Relaxed structures from a DFT study of an adlayer of Cp on Co(0001)

They can include metastable forms and reference structures, such as a clean host or a free molecule. Learned potentials proposed many of the starting structures, and made any amorphous part.

A slab (C15Co100H15, net moment 160.6 μB), relaxed in rev-vdW-DF2 with the first 50 atoms held:
130
Lattice="12.3913 0 0 -6.1956 10.7311 0 0 0 25" pbc="T T F"
Co 0 1.431 6
Co 2.478 1.431 6
Co 4.956 1.431 6
Co 7.435 1.431 6
Co 9.913 1.431 6
Co -1.239 3.577 6
Co 1.239 3.577 6
Co 3.717 3.577 6
Co 6.196 3.577 6
Co 8.674 3.577 6
Co -2.478 5.723 6
Co 0 5.723 6
Co 2.478 5.723 6
Co 4.957 5.723 6
Co 7.435 5.723 6
Co -3.717 7.87 6
Co -1.239 7.87 6
Co 1.239 7.87 6
Co 3.717 7.87 6
Co 6.196 7.87 6
Co -4.957 10.016 6
Co -2.478 10.016 6
Co 0 10.016 6
Co 2.478 10.016 6
Co 4.957 10.016 6
Co 1.239 0.715 8.001
Co 3.717 0.715 8.001
Co 6.196 0.715 8.001
Co 8.674 0.715 8.001
Co 11.152 0.715 8.001
Co 0 2.862 8.001
Co 2.478 2.862 8.001
Co 4.957 2.862 8.001
Co 7.435 2.862 8.001
Co 9.913 2.862 8.001
Co -1.239 5.008 8.001
Co 1.239 5.008 8.001
Co 3.717 5.008 8.001
Co 6.196 5.008 8.001
Co 8.674 5.008 8.001
Co -2.478 7.154 8.001
Co 0 7.154 8.001
Co 2.478 7.154 8.001
Co 4.957 7.154 8.001
Co 7.435 7.154 8.001
Co -3.717 9.3 8.001
Co -1.239 9.3 8.001
Co 1.239 9.3 8.001
Co 3.717 9.3 8.001
Co 6.196 9.3 8.001
Co 2.457 1.418 10.034
Co 4.951 1.445 10.03
Co 7.429 1.448 10.024
Co 9.925 1.433 10.021
Co -1.232 3.573 10.026
Co 1.228 3.576 10.038
Co 3.723 3.564 10.041
Co 8.672 3.575 10.04
Co -2.485 5.723 10.026
Co 0.004 5.742 10.031
Co 2.486 5.736 10.045
Co 4.974 5.71 10.033
Co 7.433 5.713 10.035
Co -3.716 7.87 10.02
Co -1.226 7.868 10.036
Co 3.708 7.86 10.037
Co 6.2 7.876 10.024
Co -4.958 10.03 10.045
Co -2.47 10.007 10.025
Co 0.004 10.015 10.038
Co 2.47 10.004 10.026
Co 4.954 10.023 10.043
Co 0.002 1.429 10.073
Co 6.194 3.574 10.073
Co 1.245 7.867 10.073
Co 3.71 0.683 11.932
Co 6.173 0.738 11.944
Co 8.664 0.711 11.91
Co 2.462 2.842 11.94
Co -1.25 5.03 11.931
Co 1.249 5.015 11.941
Co 3.733 4.988 11.942
Co 4.985 7.149 11.935
Co 11.119 0.692 12.019
Co 7.469 2.846 12.025
Co -0.001 2.898 12.038
Co 9.941 2.867 11.96
Co 6.202 5.032 12.04
Co 8.683 5.016 11.982
Co -2.501 7.148 11.956
Co -0.022 7.137 12.044
Co 7.448 7.174 11.955
Co -3.698 9.277 11.959
Co -1.247 9.293 11.982
Co 1.238 9.336 12.02
Co 3.722 9.275 11.953
Co 6.211 9.291 11.967
Co 1.269 0.686 12.101
Co 4.915 2.832 12.089
Co 2.526 7.132 12.094
C -1.016 2.11 13.909
C 7.224 4.121 13.918
C 0.216 8.441 13.918
C 0.463 0.284 14.048
C 11.433 0.652 14.001
C 5.665 2.358 14.039
C 0.339 2.642 14.012
C 7.102 2.668 13.999
C 5.89 4.71 14.013
C 0.419 6.999 14.017
C 2.536 8.049 14.036
C 1.515 9.106 13.997
C 1.252 1.489 14.061
C 4.93 3.598 14.055
C 1.871 6.769 14.06
H 10.501 2.679 14.251
H 8.117 4.654 14.266
H -0.708 8.922 14.262
H 5.278 1.423 14.449
H 3.537 8.212 14.442
H 10.667 0.071 14.52
H 2.252 1.547 14.495
H 7.845 2.043 14.501
H 0.562 3.586 14.515
H 3.933 3.7 14.488
H 5.71 5.659 14.524
H 2.312 5.872 14.5
H -0.294 6.343 14.522
H -5.386 10.062 14.451
H 1.649 10.063 14.507

A slab (C15Co100H15, net moment 160.7 μB), relaxed in rev-vdW-DF2 with the first 50 atoms held:
130
Lattice="12.3913 0 0 -6.1956 10.7311 0 0 0 25" pbc="T T F"
Co 0 1.431 6
Co 2.478 1.431 6
Co 4.956 1.431 6
Co 7.435 1.431 6
Co 9.913 1.431 6
Co -1.239 3.577 6
Co 1.239 3.577 6
Co 3.717 3.577 6
Co 6.196 3.577 6
Co 8.674 3.577 6
Co -2.478 5.723 6
Co 0 5.723 6
Co 2.478 5.723 6
Co 4.957 5.723 6
Co 7.435 5.723 6
Co -3.717 7.87 6
Co -1.239 7.87 6
Co 1.239 7.87 6
Co 3.717 7.87 6
Co 6.196 7.87 6
Co -4.957 10.016 6
Co -2.478 10.016 6
Co 0 10.016 6
Co 2.478 10.016 6
Co 4.957 10.016 6
Co 1.239 0.715 8.001
Co 3.717 0.715 8.001
Co 6.196 0.715 8.001
Co 8.674 0.715 8.001
Co 11.152 0.715 8.001
Co 0 2.862 8.001
Co 2.478 2.862 8.001
Co 4.957 2.862 8.001
Co 7.435 2.862 8.001
Co 9.913 2.862 8.001
Co -1.239 5.008 8.001
Co 1.239 5.008 8.001
Co 3.717 5.008 8.001
Co 6.196 5.008 8.001
Co 8.674 5.008 8.001
Co -2.478 7.154 8.001
Co 0 7.154 8.001
Co 2.478 7.154 8.001
Co 4.957 7.154 8.001
Co 7.435 7.154 8.001
Co -3.717 9.3 8.001
Co -1.239 9.3 8.001
Co 1.239 9.3 8.001
Co 3.717 9.3 8.001
Co 6.196 9.3 8.001
Co 2.462 1.427 10.034
Co 4.96 1.433 10.03
Co 7.43 1.449 10.035
Co 9.926 1.427 10.037
Co -1.227 3.565 10.042
Co 1.227 3.567 10.037
Co 3.714 3.57 10.04
Co -2.491 5.716 10.03
Co -0.001 5.738 10.025
Co 2.483 5.723 10.027
Co 4.969 5.713 10.034
Co 7.432 5.714 10.027
Co -3.72 7.862 10.025
Co 1.234 7.871 10.027
Co 3.716 7.863 10.021
Co 6.199 7.874 10.039
Co -4.963 10.026 10.025
Co -2.459 10.006 10.024
Co 2.465 10.008 10.021
Co 4.963 10.024 10.028
Co 0 1.435 10.07
Co 6.208 3.591 10.068
Co 8.665 3.586 10.072
Co -1.22 7.874 10.061
Co 0.007 9.996 10.062
Co 3.703 0.733 11.929
Co 8.676 0.692 11.92
Co -1.234 5.023 11.924
Co 1.25 5.014 11.936
Co 4.937 7.168 11.95
Co -3.728 9.291 11.919
Co 3.726 9.287 11.93
Co 1.265 0.691 12.024
Co 6.178 0.682 11.952
Co 11.125 0.705 12.032
Co 2.474 2.875 11.974
Co 4.96 2.855 11.973
Co 9.905 2.865 11.958
Co 3.709 5.016 11.955
Co 6.172 5.041 12.034
Co 8.688 5.036 12.03
Co 0.019 7.126 12.033
Co 2.493 7.147 11.981
Co -2.467 7.177 11.953
Co 7.431 7.165 11.974
Co 1.277 9.296 12.033
Co 6.193 9.291 11.985
Co 7.429 2.796 12.083
Co 0.001 2.906 12.095
Co -1.3 9.332 12.088
C 0.063 0.224 13.913
C 7.398 5.434 13.916
C 0.993 8.049 13.916
C 1.263 1.046 14.005
C 11.282 1.093 14.009
C 0.827 2.445 14.045
C 6.68 3.192 14.022
C 8.124 3.192 14.025
C 6.214 4.586 13.997
C 8.59 4.588 13.993
C -0.325 7.422 13.996
C -1.319 8.506 14.024
C 0.829 9.5 13.99
C -0.62 9.769 14.022
C -0.613 2.477 14.063
H 6.235 9.911 14.249
H 7.396 6.47 14.273
H 1.898 7.548 14.279
H 1.454 3.245 14.444
H 2.183 0.703 14.485
H 10.378 0.774 14.534
H 6.08 2.387 14.451
H 8.717 2.387 14.461
H -1.186 3.293 14.507
H 5.295 4.904 14.493
H 9.49 4.914 14.521
H -0.483 6.476 14.52
H -2.316 8.373 14.451
H 1.548 10.139 14.508
H -1.035 10.681 14.459

A slab (C15Co100H15, net moment 160.6 μB), relaxed in rev-vdW-DF2 with the first 50 atoms held:
130
Lattice="12.3913 0 0 -6.1956 10.7311 0 0 0 25" pbc="T T F"
Co 0 1.431 6
Co 2.478 1.431 6
Co 4.956 1.431 6
Co 7.435 1.431 6
Co 9.913 1.431 6
Co -1.239 3.577 6
Co 1.239 3.577 6
Co 3.717 3.577 6
Co 6.196 3.577 6
Co 8.674 3.577 6
Co -2.478 5.723 6
Co 0 5.723 6
Co 2.478 5.723 6
Co 4.957 5.723 6
Co 7.435 5.723 6
Co -3.717 7.87 6
Co -1.239 7.87 6
Co 1.239 7.87 6
Co 3.717 7.87 6
Co 6.196 7.87 6
Co -4.957 10.016 6
Co -2.478 10.016 6
Co 0 10.016 6
Co 2.478 10.016 6
Co 4.957 10.016 6
Co 1.239 0.715 8.001
Co 3.717 0.715 8.001
Co 6.196 0.715 8.001
Co 8.674 0.715 8.001
Co 11.152 0.715 8.001
Co 0 2.862 8.001
Co 2.478 2.862 8.001
Co 4.957 2.862 8.001
Co 7.435 2.862 8.001
Co 9.913 2.862 8.001
Co -1.239 5.008 8.001
Co 1.239 5.008 8.001
Co 3.717 5.008 8.001
Co 6.196 5.008 8.001
Co 8.674 5.008 8.001
Co -2.478 7.154 8.001
Co 0 7.154 8.001
Co 2.478 7.154 8.001
Co 4.957 7.154 8.001
Co 7.435 7.154 8.001
Co -3.717 9.3 8.001
Co -1.239 9.3 8.001
Co 1.239 9.3 8.001
Co 3.717 9.3 8.001
Co 6.196 9.3 8.001
Co 2.466 1.425 10.044
Co 4.957 1.429 10.02
Co 7.432 1.437 10.025
Co 9.92 1.425 10.027
Co -1.236 3.565 10.022
Co 1.233 3.575 10.043
Co 3.713 3.57 10.024
Co 6.203 3.584 10.035
Co 8.674 3.58 10.04
Co -2.495 5.72 10.025
Co 0.006 5.736 10.027
Co 2.482 5.736 10.036
Co 4.978 5.714 10.033
Co -3.732 7.867 10.03
Co -1.237 7.866 10.038
Co 3.711 7.856 10.045
Co 6.21 7.871 10.041
Co -4.957 10.041 10.034
Co -2.467 10.013 10.025
Co 0.007 10.004 10.036
Co 2.463 10.002 10.031
Co 4.951 10.027 10.039
Co 0.002 1.43 10.073
Co 7.437 5.727 10.073
Co 1.244 7.865 10.074
Co 8.648 0.712 11.931
Co -1.241 5.016 11.91
Co 3.736 4.985 11.935
Co 4.981 7.149 11.942
Co -2.51 7.164 11.945
Co -3.695 9.325 11.932
Co 3.715 9.289 11.941
Co 6.202 9.324 11.94
Co 3.748 0.709 11.958
Co 6.189 0.737 11.956
Co 11.119 0.699 12.047
Co 4.945 2.84 11.955
Co 7.429 2.849 11.982
Co 9.918 2.831 11.959
Co 0.003 2.903 12.014
Co 2.496 2.852 11.969
Co 1.265 5.018 11.953
Co 6.179 4.99 12.043
Co 8.705 4.986 12.022
Co -0.032 7.135 12.02
Co -1.238 9.31 11.982
Co 1.241 9.325 12.046
Co 1.279 0.707 12.096
Co 2.522 7.123 12.092
Co 7.441 7.205 12.088
C 11.262 1.914 13.925
C 7.444 4.561 13.92
C 0.235 8.467 13.92
C 11.545 0.489 14.021
C 1.207 1.654 14.034
C 0.132 2.652 13.999
C 6.288 5.448 14.016
C 8.661 5.366 13.997
C 1.73 6.65 14.034
C 8.243 6.774 14.034
C 0.305 7.009 13.997
C 1.587 9.008 14.018
C 0.618 0.339 14.061
C 6.802 6.825 14.057
C 2.509 7.863 14.06
H 10.315 2.346 14.27
H 7.408 3.522 14.268
H -0.642 9.028 14.265
H 2.202 1.878 14.426
H 2.086 5.699 14.438
H -3.512 7.565 14.439
H 0.214 3.61 14.52
H -2.827 5.015 14.503
H 5.367 5.152 14.523
H -0.458 6.415 14.506
H 6.236 7.65 14.494
H 3.506 7.927 14.5
H 1.802 9.953 14.523
H -5.086 10.202 14.504
H 4.675 10.517 14.515

A slab (C15Co100H15, net moment 160.7 μB), relaxed in rev-vdW-DF2 with the first 50 atoms held:
130
Lattice="12.3913 0 0 -6.1956 10.7311 0 0 0 25" pbc="T T F"
Co 0 1.431 6
Co 2.478 1.431 6
Co 4.956 1.431 6
Co 7.435 1.431 6
Co 9.913 1.431 6
Co -1.239 3.577 6
Co 1.239 3.577 6
Co 3.717 3.577 6
Co 6.196 3.577 6
Co 8.674 3.577 6
Co -2.478 5.723 6
Co 0 5.723 6
Co 2.478 5.723 6
Co 4.957 5.723 6
Co 7.435 5.723 6
Co -3.717 7.87 6
Co -1.239 7.87 6
Co 1.239 7.87 6
Co 3.717 7.87 6
Co 6.196 7.87 6
Co -4.957 10.016 6
Co -2.478 10.016 6
Co 0 10.016 6
Co 2.478 10.016 6
Co 4.957 10.016 6
Co 1.239 0.715 8.001
Co 3.717 0.715 8.001
Co 6.196 0.715 8.001
Co 8.674 0.715 8.001
Co 11.152 0.715 8.001
Co 0 2.862 8.001
Co 2.478 2.862 8.001
Co 4.957 2.862 8.001
Co 7.435 2.862 8.001
Co 9.913 2.862 8.001
Co -1.239 5.008 8.001
Co 1.239 5.008 8.001
Co 3.717 5.008 8.001
Co 6.196 5.008 8.001
Co 8.674 5.008 8.001
Co -2.478 7.154 8.001
Co 0 7.154 8.001
Co 2.478 7.154 8.001
Co 4.957 7.154 8.001
Co 7.435 7.154 8.001
Co -3.717 9.3 8.001
Co -1.239 9.3 8.001
Co 1.239 9.3 8.001
Co 3.717 9.3 8.001
Co 6.196 9.3 8.001
Co 2.46 1.427 10.034
Co 4.959 1.434 10.03
Co 7.43 1.45 10.036
Co 9.925 1.427 10.036
Co -1.228 3.566 10.042
Co 1.225 3.566 10.038
Co 3.714 3.57 10.04
Co -2.492 5.716 10.031
Co -0.002 5.738 10.025
Co 2.482 5.722 10.027
Co 4.968 5.713 10.033
Co 7.432 5.714 10.027
Co -3.72 7.862 10.026
Co 1.233 7.871 10.027
Co 3.714 7.862 10.021
Co 6.198 7.874 10.039
Co -4.964 10.025 10.026
Co -2.46 10.005 10.024
Co 2.463 10.008 10.02
Co 4.962 10.023 10.027
Co -0.001 1.434 10.071
Co 6.208 3.591 10.069
Co 8.665 3.585 10.071
Co -1.22 7.874 10.062
Co 0.006 9.996 10.06
Co 3.701 0.734 11.928
Co 8.674 0.691 11.92
Co -1.235 5.022 11.924
Co 1.249 5.01 11.936
Co 4.934 7.168 11.949
Co -3.729 9.292 11.92
Co 3.721 9.285 11.93
Co 1.264 0.694 12.027
Co 6.176 0.684 11.952
Co 11.122 0.701 12.027
Co 2.475 2.874 11.971
Co 4.96 2.856 11.974
Co 9.905 2.865 11.957
Co 3.707 5.015 11.955
Co 6.168 5.043 12.034
Co 8.685 5.034 12.03
Co 0.018 7.124 12.034
Co 2.489 7.144 11.981
Co -2.468 7.177 11.954
Co 7.428 7.165 11.974
Co 1.273 9.296 12.033
Co 6.192 9.291 11.986
Co 7.429 2.796 12.085
Co -0.002 2.905 12.098
Co -1.301 9.334 12.088
C 0.046 0.218 13.909
C 7.357 5.437 13.916
C 0.963 8.005 13.917
C 1.237 1.053 14.008
C 11.255 1.073 14.005
C 6.676 3.183 14.022
C 8.12 3.208 14.027
C 6.187 4.57 13.995
C 8.563 4.611 13.996
C -0.369 7.41 13.993
C -1.338 8.518 14.023
C 0.834 9.46 13.992
C -0.607 9.764 14.023
C 0.784 2.448 14.054
C -0.656 2.463 14.061
H 6.229 9.904 14.244
H 7.338 6.474 14.273
H 1.856 7.485 14.28
H 2.157 0.72 14.493
H 10.351 0.743 14.524
H 6.09 2.369 14.454
H 8.725 2.412 14.463
H -1.242 3.272 14.498
H 1.399 3.253 14.459
H 5.26 4.872 14.486
H 9.455 4.952 14.529
H -0.553 6.465 14.51
H -2.336 8.411 14.453
H 1.566 10.078 14.518
H -1 10.686 14.456

A slab (C20Co100H20, net moment 159.5 μB), relaxed in rev-vdW-DF2 with the first 50 atoms held:
140
Lattice="12.3913 0 0 -6.1956 10.7311 0 0 0 25" pbc="T T F"
Co 0 1.431 6
Co 2.478 1.431 6
Co 4.956 1.431 6
Co 7.435 1.431 6
Co 9.913 1.431 6
Co -1.239 3.577 6
Co 1.239 3.577 6
Co 3.717 3.577 6
Co 6.196 3.577 6
Co 8.674 3.577 6
Co -2.478 5.723 6
Co 0 5.723 6
Co 2.478 5.723 6
Co 4.957 5.723 6
Co 7.435 5.723 6
Co -3.717 7.87 6
Co -1.239 7.87 6
Co 1.239 7.87 6
Co 3.717 7.87 6
Co 6.196 7.87 6
Co -4.957 10.016 6
Co -2.478 10.016 6
Co 0 10.016 6
Co 2.478 10.016 6
Co 4.957 10.016 6
Co 1.239 0.715 8.001
Co 3.717 0.715 8.001
Co 6.196 0.715 8.001
Co 8.674 0.715 8.001
Co 11.152 0.715 8.001
Co 0 2.862 8.001
Co 2.478 2.862 8.001
Co 4.957 2.862 8.001
Co 7.435 2.862 8.001
Co 9.913 2.862 8.001
Co -1.239 5.008 8.001
Co 1.239 5.008 8.001
Co 3.717 5.008 8.001
Co 6.196 5.008 8.001
Co 8.674 5.008 8.001
Co -2.478 7.154 8.001
Co 0 7.154 8.001
Co 2.478 7.154 8.001
Co 4.957 7.154 8.001
Co 7.435 7.154 8.001
Co -3.717 9.3 8.001
Co -1.239 9.3 8.001
Co 1.239 9.3 8.001
Co 3.717 9.3 8.001
Co 6.196 9.3 8.001
Co 4.946 1.421 10.03
Co 7.428 1.422 10
Co 9.931 1.423 10.029
Co -1.238 3.589 10.028
Co 1.236 3.59 10.033
Co 3.714 3.592 10.035
Co 6.191 3.579 9.992
Co 8.684 3.584 10
Co -0.003 5.712 10.034
Co 4.947 5.723 10.029
Co 7.447 5.726 10.019
Co -3.708 7.86 10.023
Co 1.242 7.867 10.034
Co 3.71 7.862 10.038
Co -4.964 10.022 10.014
Co -2.459 10.023 10.034
Co 2.479 10.008 10.018
Co 0.003 1.411 10.059
Co 2.476 1.421 10.059
Co -2.475 5.728 10.065
Co 2.481 5.723 10.069
Co -1.254 7.877 10.063
Co 6.199 7.877 10.057
Co -0.013 10.025 10.055
Co 4.977 10.015 10.061
Co 8.656 0.727 11.912
Co -0.006 2.845 11.934
Co 2.483 2.875 11.937
Co 4.983 2.862 11.934
Co 7.435 2.865 11.88
Co 9.883 2.87 11.933
Co 6.214 4.997 11.914
Co -0.002 7.144 11.93
Co -3.705 9.313 11.892
Co 3.717 9.313 11.947
Co 1.24 0.719 12.043
Co 3.738 0.724 12.027
Co 6.255 0.79 12.024
Co 8.632 4.939 12.02
Co -1.247 4.992 12.024
Co 1.248 4.992 12.045
Co 4.962 7.138 11.954
Co 7.465 7.134 11.959
Co 2.477 7.177 12.029
Co 1.217 9.316 11.955
Co 6.213 9.284 12.044
Co 11.068 0.749 12.081
Co 3.785 4.986 12.075
Co -2.488 7.149 12.074
Co -1.216 9.3 12.072
C 1.565 6.22 13.916
C -5.299 10.266 13.923
C 6.585 0.259 13.962
C 4.241 0.627 14.009
C 0.684 0.981 13.982
C 11.621 1.201 14.02
C 5.554 1.276 13.957
C 9.35 4.447 13.954
C 3.264 4.591 14.041
C 1.806 4.779 13.995
C -1.752 5.141 14.005
C 8.283 5.423 13.971
C 3.893 5.889 14.014
C -2.053 6.578 14.021
C -3.493 6.758 13.973
C 2.846 6.921 13.993
C 5.796 9.592 13.996
C -0.276 9.677 13.963
C -1.708 9.914 14.006
C 4.769 10.645 14.011
H 5.725 2.296 14.315
H 9.215 3.418 14.304
H 0.645 6.665 14.301
H -4.392 9.806 14.317
H 7.583 0.417 14.377
H 7.287 5.228 14.376
H 4.892 6.077 14.414
H -3.998 7.618 14.42
H 0.193 8.806 14.429
H 3.771 10.481 14.425
H 1.374 1.649 14.505
H 11.179 2.098 14.457
H 3.728 3.707 14.483
H 1.127 4.103 14.521
H -1.392 7.296 14.506
H 2.96 7.872 14.521
H 5.662 8.649 14.534
H -2.402 9.214 14.471
H 3.418 1.063 14.584
H -0.918 4.732 14.584

A slab (C20Co100H20, net moment 159.5 μB), relaxed in rev-vdW-DF2 with the first 50 atoms held:
140
Lattice="12.3913 0 0 -6.1956 10.7311 0 0 0 25" pbc="T T F"
Co 0 1.431 6
Co 2.478 1.431 6
Co 4.956 1.431 6
Co 7.435 1.431 6
Co 9.913 1.431 6
Co -1.239 3.577 6
Co 1.239 3.577 6
Co 3.717 3.577 6
Co 6.196 3.577 6
Co 8.674 3.577 6
Co -2.478 5.723 6
Co 0 5.723 6
Co 2.478 5.723 6
Co 4.957 5.723 6
Co 7.435 5.723 6
Co -3.717 7.87 6
Co -1.239 7.87 6
Co 1.239 7.87 6
Co 3.717 7.87 6
Co 6.196 7.87 6
Co -4.957 10.016 6
Co -2.478 10.016 6
Co 0 10.016 6
Co 2.478 10.016 6
Co 4.957 10.016 6
Co 1.239 0.715 8.001
Co 3.717 0.715 8.001
Co 6.196 0.715 8.001
Co 8.674 0.715 8.001
Co 11.152 0.715 8.001
Co 0 2.862 8.001
Co 2.478 2.862 8.001
Co 4.957 2.862 8.001
Co 7.435 2.862 8.001
Co 9.913 2.862 8.001
Co -1.239 5.008 8.001
Co 1.239 5.008 8.001
Co 3.717 5.008 8.001
Co 6.196 5.008 8.001
Co 8.674 5.008 8.001
Co -2.478 7.154 8.001
Co 0 7.154 8.001
Co 2.478 7.154 8.001
Co 4.957 7.154 8.001
Co 7.435 7.154 8.001
Co -3.717 9.3 8.001
Co -1.239 9.3 8.001
Co 1.239 9.3 8.001
Co 3.717 9.3 8.001
Co 6.196 9.3 8.001
Co 2.482 1.429 10.034
Co 7.42 1.426 10.036
Co 9.916 1.444 10.03
Co -1.236 3.556 10.033
Co 3.725 3.585 10.035
Co 6.183 3.572 10.033
Co -2.489 5.726 10.014
Co 0.012 5.72 10.023
Co 4.946 5.716 10.028
Co 1.242 7.858 10.02
Co 3.716 7.857 9.999
Co 6.211 7.857 10.028
Co -4.949 10.019 10.018
Co -2.476 10.025 10.037
Co -0.005 10.024 10.03
Co 2.474 10.018 9.993
Co 4.961 10.026 10
Co -0.014 1.438 10.055
Co 4.958 1.428 10.069
Co 1.225 3.586 10.063
Co 8.681 3.583 10.06
Co 2.475 5.718 10.065
Co 7.452 5.73 10.059
Co -3.707 7.852 10.061
Co -1.244 7.861 10.056
Co 8.687 0.692 11.934
Co 7.423 2.849 11.938
Co 2.486 2.868 11.931
Co -1.245 4.99 11.891
Co 6.205 5.02 11.933
Co 4.935 7.176 11.931
Co -3.729 9.292 11.948
Co 1.257 9.29 11.915
Co 3.715 9.298 11.88
Co 6.177 9.309 11.911
Co 11.118 0.626 12.025
Co 1.215 0.726 11.954
Co 3.697 0.701 12.027
Co 9.914 2.838 12.027
Co 4.97 2.863 12.046
Co 3.725 5.025 12.026
Co 8.67 5.005 12.044
Co -2.456 7.145 12.044
Co 0.034 7.136 11.962
Co 2.518 7.226 12.02
Co -1.223 9.299 11.952
Co 6.245 0.667 12.077
Co 0.01 2.842 12.072
Co 1.238 5.017 12.072
Co 7.362 7.209 12.081
C 4.076 2 13.918
C -2.867 5.901 13.924
C 5.516 0.142 14.017
C 4.101 0.54 13.994
C 11.745 0.61 13.963
C 10.347 0.989 13.958
C 6.333 1.331 14.042
C 0.154 1.846 13.964
C 10.246 2.449 14.009
C 5.447 2.504 13.996
C -0.773 2.964 14.005
C 1.939 4.937 14.018
C 3.333 5.398 14.006
C 8.166 5.36 13.983
C 1.06 6.093 13.966
C 7.247 6.508 14.02
C 3.287 6.862 13.957
C 1.907 7.295 13.967
C -2.934 7.361 13.995
C -4.36 7.721 14.01
H 9.553 0.327 14.316
H 3.233 2.578 14.301
H -2.015 5.347 14.319
H 4.108 7.494 14.31
H 1.142 1.881 14.429
H 0.064 6.098 14.416
H 1.575 8.255 14.37
H -4.718 8.667 14.423
H -0.349 9.911 14.416
H 5.915 10.399 14.378
H 7.331 1.366 14.483
H 5.7 3.431 14.516
H -0.518 3.917 14.468
H 1.649 4.007 14.508
H 7.935 4.429 14.507
H 6.248 6.442 14.457
H -2.185 7.949 14.532
H -2.863 10.703 14.525
H 9.455 2.941 14.583
H 4.104 4.881 14.587

A slab (C20Co100H20, net moment 159.5 μB), relaxed in rev-vdW-DF2 with the first 50 atoms held:
140
Lattice="12.3913 0 0 -6.1956 10.7311 0 0 0 25" pbc="T T F"
Co 0 1.431 6
Co 2.478 1.431 6
Co 4.956 1.431 6
Co 7.435 1.431 6
Co 9.913 1.431 6
Co -1.239 3.577 6
Co 1.239 3.577 6
Co 3.717 3.577 6
Co 6.196 3.577 6
Co 8.674 3.577 6
Co -2.478 5.723 6
Co 0 5.723 6
Co 2.478 5.723 6
Co 4.957 5.723 6
Co 7.435 5.723 6
Co -3.717 7.87 6
Co -1.239 7.87 6
Co 1.239 7.87 6
Co 3.717 7.87 6
Co 6.196 7.87 6
Co -4.957 10.016 6
Co -2.478 10.016 6
Co 0 10.016 6
Co 2.478 10.016 6
Co 4.957 10.016 6
Co 1.239 0.715 8.001
Co 3.717 0.715 8.001
Co 6.196 0.715 8.001
Co 8.674 0.715 8.001
Co 11.152 0.715 8.001
Co 0 2.862 8.001
Co 2.478 2.862 8.001
Co 4.957 2.862 8.001
Co 7.435 2.862 8.001
Co 9.913 2.862 8.001
Co -1.239 5.008 8.001
Co 1.239 5.008 8.001
Co 3.717 5.008 8.001
Co 6.196 5.008 8.001
Co 8.674 5.008 8.001
Co -2.478 7.154 8.001
Co 0 7.154 8.001
Co 2.478 7.154 8.001
Co 4.957 7.154 8.001
Co 7.435 7.154 8.001
Co -3.717 9.3 8.001
Co -1.239 9.3 8.001
Co 1.239 9.3 8.001
Co 3.717 9.3 8.001
Co 6.196 9.3 8.001
Co 0.009 1.437 9.999
Co 2.478 1.443 10.028
Co 4.954 1.444 10.034
Co 7.431 1.446 10.036
Co 9.908 1.433 9.992
Co -1.228 3.58 10.019
Co 3.714 3.566 10.036
Co 8.664 3.577 10.03
Co 0.008 5.714 10.023
Co 4.959 5.72 10.034
Co 7.428 5.717 10.037
Co -1.247 7.877 10.014
Co 1.258 7.877 10.032
Co 6.197 7.861 10.018
Co -4.939 10.009 10.028
Co 2.468 10.005 10.032
Co 4.949 10.005 10
Co 1.241 3.582 10.064
Co 6.198 3.577 10.069
Co -2.474 5.732 10.057
Co 2.462 5.731 10.063
Co -3.697 7.87 10.062
Co 3.703 7.877 10.056
Co -2.475 9.997 10.058
Co -0.002 10.006 10.061
Co 1.207 0.724 11.934
Co 3.711 0.701 11.933
Co 6.2 0.731 11.938
Co 8.698 0.715 11.933
Co 11.15 0.718 11.88
Co 9.931 2.85 11.915
Co 3.715 4.998 11.931
Co 0.011 7.168 11.891
Co 7.438 7.168 11.947
Co 6.18 9.312 11.911
Co -0.042 2.793 12.016
Co 2.468 2.847 12.024
Co 4.963 2.849 12.047
Co -1.208 4.989 11.961
Co 6.197 5.034 12.025
Co 8.683 4.993 11.954
Co -2.46 7.14 12.046
Co 4.935 7.171 11.953
Co -1.24 9.305 12.043
Co 1.259 9.309 12.03
Co 3.779 9.374 12.029
Co 7.501 2.843 12.075
Co 1.229 5.004 12.075
Co 2.499 7.155 12.07
Co -3.802 9.338 12.081
C 0.692 2.296 13.947
C 5.258 4.051 13.92
C -1.605 8.098 13.923
C 6.984 2.45 14.043
C 5.522 2.616 13.998
C 1.966 3.017 14.005
C -0.397 3.249 13.967
C 7.591 3.758 14.013
C 1.635 4.448 14.025
C 0.191 4.596 13.97
C 6.528 4.773 13.994
C -2.912 7.445 13.993
C 3.41 7.516 13.962
C 1.983 7.792 13.998
C -3.922 8.515 14.01
C 4.108 8.812 13.963
C 1.775 9.243 14.009
C -1.794 9.548 13.983
C -3.245 9.79 14.019
C 3.106 9.856 13.965
H 9.5 0.137 14.33
H 0.578 1.263 14.293
H 4.332 4.485 14.301
H -0.707 7.626 14.322
H -1.389 3.032 14.371
H 8.589 3.963 14.408
H -0.334 5.446 14.413
H 3.852 6.635 14.434
H 7.47 8.366 14.428
H 5.111 8.942 14.379
H 7.462 1.574 14.486
H 4.853 1.925 14.517
H 2.276 5.177 14.519
H 6.627 5.725 14.522
H -3.061 6.503 14.529
H 1.268 7.109 14.456
H -1.096 10.203 14.512
H -3.673 10.695 14.455
H 2.807 2.623 14.585
H 0.963 9.698 14.584
